Relaxed structures: Fm-3m Pt(111) on Pnnm Zr2Se(010)

14 cells of Pt(111) on 2 of Zr2Se(010), with [2-31] along [001]; the film is strained by −0.7% and −1.7% in the plane and +1.8% along its normal. The learned potential PET-MAD placed the film on the substrate, for up to three pairs of terminations. DFT then relaxed up to 6 Å on each side of the interface, with the rest of the substrate held and the rest of the film rigid, and the same atoms of each slab alone.

The interface (Pt84Se24Zr48), relaxed in r2SCAN+rVV10:
156
Lattice="7.2359 0 0 0 12.6612 0 0 0 43.2" pbc="T T F"
Se 3.613 10.351 7.409
Se 7.231 10.351 7.409
Zr 0.002 0.288 8.215
Zr 3.62 0.288 8.215
Se 0.002 3.145 8.432
Se 3.62 3.145 8.432
Zr 1.805 5.255 8.53
Zr 5.423 5.255 8.53
Zr 3.616 7.887 8.583
Zr 7.234 7.887 8.583
Zr 1.807 10.755 9.437
Zr 5.425 10.755 9.437
Zr 1.812 1.885 10.127
Zr 5.43 1.885 10.127
Zr 0 4.743 10.934
Zr 3.618 4.743 10.934
Zr 1.811 7.349 10.984
Zr 5.429 7.349 10.984
Se 0 9.406 11.039
Se 3.618 9.406 11.039
Zr 3.615 12.242 11.524
Zr 7.233 12.242 11.524
Se 0.002 2.306 12.167
Se 3.62 2.306 12.167
Se 1.809 5.33 13.023
Se 5.427 5.33 13.023
Zr 1.809 10.121 12.966
Zr 5.427 10.121 12.966
Zr 0 7.318 13.649
Zr 3.618 7.318 13.649
Zr 1.809 0.988 13.754
Zr 5.427 0.988 13.754
Zr 0 3.791 14.436
Zr 3.618 3.791 14.436
Se 0 11.661 14.38
Se 3.618 11.661 14.38
Se 1.809 8.645 15.263
Se 5.427 8.645 15.263
Zr 1.809 5.917 15.91
Zr 5.427 5.917 15.91
Zr 0 1.059 16.385
Zr 3.618 1.059 16.385
Se 1.809 3.115 16.392
Se 5.427 3.115 16.392
Zr 1.809 11.109 16.445
Zr 5.427 11.109 16.445
Zr 0.002 8.306 17.27
Zr 3.618 8.292 17.277
Zr 0.002 4.398 18.01
Zr 3.612 4.406 18.026
Zr 1.824 1.531 18.803
Zr 5.414 1.53 18.804
Se 1.812 9.507 19.019
Se 5.431 9.506 19.008
Zr 5.428 6.674 19.132
Zr 0.001 11.546 19.052
Zr 3.626 11.54 19.084
Zr 1.813 6.686 19.156
Se 1.8 4.008 20.07
Se 5.43 4.005 20.053
Se 0.001 1.011 20.764
Se 3.619 1.025 20.814
Zr 0.001 9.084 21.25
Se 5.373 7.182 21.733
Se 1.857 7.183 21.772
Zr 3.628 9.175 21.789
Zr 7.215 5.282 21.9
Zr 1.792 11.885 21.939
Zr 5.454 11.879 21.945
Zr 3.612 5.161 21.995
Zr 1.715 2.473 22.317
Zr 5.51 2.499 22.307
Pt 1.343 9.807 23.61
Pt 5.958 9.794 23.651
Pt 3.663 11.149 23.905
Pt 3.589 3.085 24.133
Pt 5.869 4.444 24.104
Pt 1.265 4.477 24.085
Pt 0.017 12.054 24.057
Pt 5.019 0.748 24.228
Pt 5.902 7.122 24.187
Pt 2.318 0.68 24.271
Pt 1.276 7.202 24.258
Pt 0.042 2.141 24.371
Pt 3.649 8.535 24.364
Pt 3.558 5.84 24.495
Pt 0.811 9.119 26.299
Pt 5.987 10.857 26.376
Pt 1.339 11.784 26.511
Pt 3.894 0.011 26.587
Pt 6.491 0.863 26.618
Pt 1.839 1.871 26.641
Pt 4.447 2.723 26.634
Pt 7.026 3.677 26.584
Pt 2.404 4.55 26.641
Pt 0.317 6.367 26.571
Pt 5.494 8.221 26.57
Pt 3.376 10.023 26.573
Pt 5.02 5.475 26.669
Pt 2.863 7.316 26.691
Pt 0.292 10.584 28.796
Pt 0.812 0.624 28.9
Pt 3.404 1.54 28.923
Pt 5.999 2.447 28.893
Pt 1.336 3.366 28.902
Pt 3.936 4.267 28.927
Pt 6.523 5.191 28.895
Pt 1.852 6.087 28.919
Pt 4.441 7.012 28.917
Pt 7.031 7.914 28.854
Pt 2.341 8.818 28.894
Pt 4.958 9.705 28.858
Pt 2.873 11.495 28.881
Pt 5.468 12.371 28.872
Pt 2.352 0.371 31.171
Pt 4.936 1.276 31.171
Pt 0.285 2.18 31.171
Pt 2.869 3.084 31.171
Pt 5.453 3.989 31.171
Pt 0.801 4.893 31.171
Pt 3.386 5.798 31.171
Pt 5.97 6.702 31.171
Pt 1.318 7.606 31.171
Pt 3.903 8.511 31.171
Pt 6.487 9.415 31.171
Pt 1.835 10.319 31.171
Pt 4.42 11.224 31.171
Pt 7.004 12.128 31.171
Pt 3.904 0.071 33.462
Pt 6.488 0.976 33.462
Pt 1.837 1.88 33.462
Pt 4.421 2.785 33.462
Pt 7.005 3.689 33.462
Pt 2.353 4.593 33.462
Pt 4.938 5.498 33.462
Pt 0.286 6.402 33.462
Pt 2.87 7.306 33.462
Pt 5.455 8.211 33.462
Pt 0.803 9.115 33.462
Pt 3.387 10.02 33.462
Pt 5.971 10.924 33.462
Pt 1.32 11.828 33.462
Pt 0.802 0.672 35.794
Pt 3.386 1.577 35.794
Pt 5.971 2.481 35.794
Pt 1.319 3.386 35.794
Pt 3.903 4.29 35.794
Pt 6.487 5.194 35.794
Pt 1.836 6.099 35.794
Pt 4.42 7.003 35.794
Pt 7.004 7.907 35.794
Pt 2.353 8.812 35.794
Pt 4.937 9.716 35.794
Pt 0.285 10.621 35.794
Pt 2.87 11.525 35.794
Pt 5.454 12.429 35.794

The strained slab of Fm-3m Pt(111) alone (Pt84), relaxed in r2SCAN+rVV10:
84
Lattice="7.2359 0 0 0 12.6612 0 0 0 25.6" pbc="T T F"
Pt 2.431 0.282 7.108
Pt 5.015 1.187 7.108
Pt 0.364 2.091 7.108
Pt 2.948 2.995 7.108
Pt 5.532 3.9 7.108
Pt 0.88 4.804 7.108
Pt 3.465 5.708 7.108
Pt 6.049 6.613 7.108
Pt 1.397 7.517 7.108
Pt 3.982 8.421 7.108
Pt 6.566 9.326 7.108
Pt 1.914 10.23 7.108
Pt 4.498 11.135 7.108
Pt 7.083 12.039 7.108
Pt 6.558 0.887 9.412
Pt 1.906 1.791 9.412
Pt 4.49 2.695 9.412
Pt 7.074 3.6 9.412
Pt 2.423 4.504 9.412
Pt 5.007 5.409 9.412
Pt 0.355 6.313 9.412
Pt 2.939 7.217 9.412
Pt 5.524 8.122 9.412
Pt 0.872 9.026 9.412
Pt 3.456 9.93 9.412
Pt 6.041 10.835 9.412
Pt 1.389 11.739 9.412
Pt 3.973 12.643 9.412
Pt 0.86 0.597 11.679
Pt 3.444 1.502 11.679
Pt 6.028 2.406 11.679
Pt 1.376 3.31 11.679
Pt 3.961 4.215 11.679
Pt 6.545 5.119 11.679
Pt 1.893 6.023 11.679
Pt 4.477 6.928 11.679
Pt 7.062 7.832 11.679
Pt 2.41 8.737 11.679
Pt 4.994 9.641 11.679
Pt 0.343 10.545 11.679
Pt 2.927 11.45 11.679
Pt 5.511 12.354 11.679
Pt 2.393 0.319 13.946
Pt 4.977 1.224 13.946
Pt 0.326 2.128 13.946
Pt 2.91 3.032 13.946
Pt 5.494 3.937 13.946
Pt 0.843 4.841 13.946
Pt 3.427 5.745 13.946
Pt 6.011 6.65 13.946
Pt 1.359 7.554 13.946
Pt 3.944 8.458 13.946
Pt 6.528 9.363 13.946
Pt 1.876 10.267 13.946
Pt 4.46 11.172 13.946
Pt 7.045 12.076 13.946
Pt 3.945 0.019 16.238
Pt 6.529 0.924 16.238
Pt 1.877 1.828 16.238
Pt 4.462 2.733 16.238
Pt 7.046 3.637 16.238
Pt 2.394 4.541 16.238
Pt 4.979 5.446 16.238
Pt 0.327 6.35 16.238
Pt 2.911 7.254 16.238
Pt 5.495 8.159 16.238
Pt 0.844 9.063 16.238
Pt 3.428 9.967 16.238
Pt 6.012 10.872 16.238
Pt 1.361 11.776 16.238
Pt 0.843 0.62 18.569
Pt 3.427 1.525 18.569
Pt 6.012 2.429 18.569
Pt 1.36 3.333 18.569
Pt 3.944 4.238 18.569
Pt 6.529 5.142 18.569
Pt 1.877 6.047 18.569
Pt 4.461 6.951 18.569
Pt 7.045 7.855 18.569
Pt 2.394 8.76 18.569
Pt 4.978 9.664 18.569
Pt 0.326 10.568 18.569
Pt 2.911 11.473 18.569
Pt 5.495 12.377 18.569

The interface (Pt84Se24Zr48), relaxed in r2SCAN+rVV10:
156
Lattice="7.2359 0 0 0 12.6612 0 0 0 43.2" pbc="T T F"
Se 1.809 5.531 7.484
Se 5.427 5.531 7.484
Zr 1.809 10.104 7.658
Zr 5.427 10.104 7.658
Zr 0.001 7.472 8.202
Zr 3.619 7.472 8.202
Zr 1.809 1.311 8.562
Zr 5.427 1.311 8.562
Se 3.617 11.883 8.729
Se 7.235 11.883 8.729
Zr 3.617 3.945 8.844
Zr 7.235 3.945 8.844
Se 1.809 8.696 9.819
Se 5.427 8.696 9.819
Zr 1.81 5.966 10.388
Zr 5.428 5.966 10.388
Se 1.809 3.145 10.756
Se 5.427 3.145 10.756
Zr 0 1.115 10.905
Zr 3.618 1.115 10.905
Zr 1.809 11.163 10.894
Zr 5.427 11.163 10.894
Zr 3.617 8.203 11.793
Zr 7.235 8.203 11.793
Zr 0 4.44 12.487
Zr 3.618 4.44 12.487
Zr 1.809 1.552 13.325
Zr 5.427 1.552 13.325
Se 1.809 9.546 13.378
Se 5.427 9.546 13.378
Zr 0 11.602 13.385
Zr 3.618 11.602 13.385
Zr 1.809 6.744 13.86
Zr 5.427 6.744 13.86
Se 1.809 4.016 14.507
Se 5.427 4.016 14.507
Zr 0 8.87 15.334
Zr 3.618 8.87 15.334
Se 0 1 15.39
Se 3.618 1 15.39
Zr 1.809 11.673 16.016
Zr 5.427 11.673 16.016
Zr 0 5.343 16.121
Zr 3.618 5.343 16.121
Se 1.809 7.331 16.747
Se 5.427 7.331 16.747
Zr 1.809 2.54 16.804
Zr 5.427 2.54 16.804
Se 0.002 10.341 17.59
Se 3.62 10.338 17.591
Zr 0.005 0.433 18.174
Zr 3.619 0.438 18.184
Se 3.612 3.299 18.715
Se 7.233 3.291 18.7
Zr 3.621 7.904 18.797
Zr 7.229 7.911 18.785
Zr 5.423 5.349 18.991
Zr 1.792 5.358 18.989
Zr 1.816 10.867 19.538
Zr 5.429 10.886 19.533
Zr 1.797 1.779 20.203
Zr 5.435 1.778 20.205
Se 3.647 9.482 21.033
Se 7.213 9.502 21.02
Zr 3.621 4.703 21.644
Zr 7.171 4.73 21.677
Zr 1.804 7.548 21.681
Zr 5.469 7.503 21.768
Zr 0.085 12.018 22.036
Zr 3.576 12.036 22.038
Se 3.615 2.049 22.105
Se 7.221 2.072 22.141
Pt 5.329 5.353 23.774
Pt 2.778 6.24 23.792
Pt 0.154 7.109 23.794
Pt 2.198 8.914 24.109
Pt 6.882 9.866 24.106
Pt 1.71 11.625 24.127
Pt 3.261 3.569 24.189
Pt 0.68 4.452 24.157
Pt 4.793 8.079 24.179
Pt 4.281 10.7 24.238
Pt 6.282 12.532 24.348
Pt 3.747 0.783 24.378
Pt 1.169 1.711 24.398
Pt 5.846 2.645 24.387
Pt 2.252 4.761 26.44
Pt 6.866 5.654 26.413
Pt 4.292 6.525 26.405
Pt 1.7 7.407 26.387
Pt 4.828 3.87 26.543
Pt 6.37 8.306 26.46
Pt 1.181 10.111 26.5
Pt 0.669 0.17 26.614
Pt 2.731 2.046 26.624
Pt 0.179 2.974 26.641
Pt 3.753 9.202 26.553
Pt 5.837 10.992 26.58
Pt 3.251 11.934 26.59
Pt 5.329 1.129 26.656
Pt 6.334 4.132 28.846
Pt 3.753 5.028 28.785
Pt 1.17 5.913 28.754
Pt 5.817 6.803 28.786
Pt 3.224 7.695 28.81
Pt 0.648 8.588 28.805
Pt 5.305 9.491 28.838
Pt 2.71 10.406 28.822
Pt 0.142 11.311 28.84
Pt 2.211 0.478 28.862
Pt 6.866 1.398 28.88
Pt 4.269 2.314 28.869
Pt 1.693 3.234 28.866
Pt 4.797 12.223 28.855
Pt 3.732 0.754 31.111
Pt 1.148 1.658 31.111
Pt 5.8 2.562 31.111
Pt 3.215 3.467 31.111
Pt 0.631 4.371 31.111
Pt 5.283 5.275 31.111
Pt 2.698 6.18 31.111
Pt 0.114 7.084 31.111
Pt 4.766 7.989 31.111
Pt 2.182 8.893 31.111
Pt 6.833 9.797 31.111
Pt 4.249 10.702 31.111
Pt 1.665 11.606 31.111
Pt 6.316 12.51 31.111
Pt 0.632 0.149 33.403
Pt 5.284 1.053 33.403
Pt 2.7 1.958 33.403
Pt 0.115 2.862 33.403
Pt 4.767 3.766 33.403
Pt 2.183 4.671 33.403
Pt 6.835 5.575 33.403
Pt 4.25 6.48 33.403
Pt 1.666 7.384 33.403
Pt 6.318 8.288 33.403
Pt 3.733 9.193 33.403
Pt 1.149 10.097 33.403
Pt 5.801 11.001 33.403
Pt 3.216 11.906 33.403
Pt 2.182 0.452 35.734
Pt 6.834 1.357 35.734
Pt 4.25 2.261 35.734
Pt 1.665 3.166 35.734
Pt 6.317 4.07 35.734
Pt 3.733 4.974 35.734
Pt 1.149 5.879 35.734
Pt 5.8 6.783 35.734
Pt 3.216 7.687 35.734
Pt 0.632 8.592 35.734
Pt 5.283 9.496 35.734
Pt 2.699 10.4 35.734
Pt 0.115 11.305 35.734
Pt 4.766 12.209 35.734
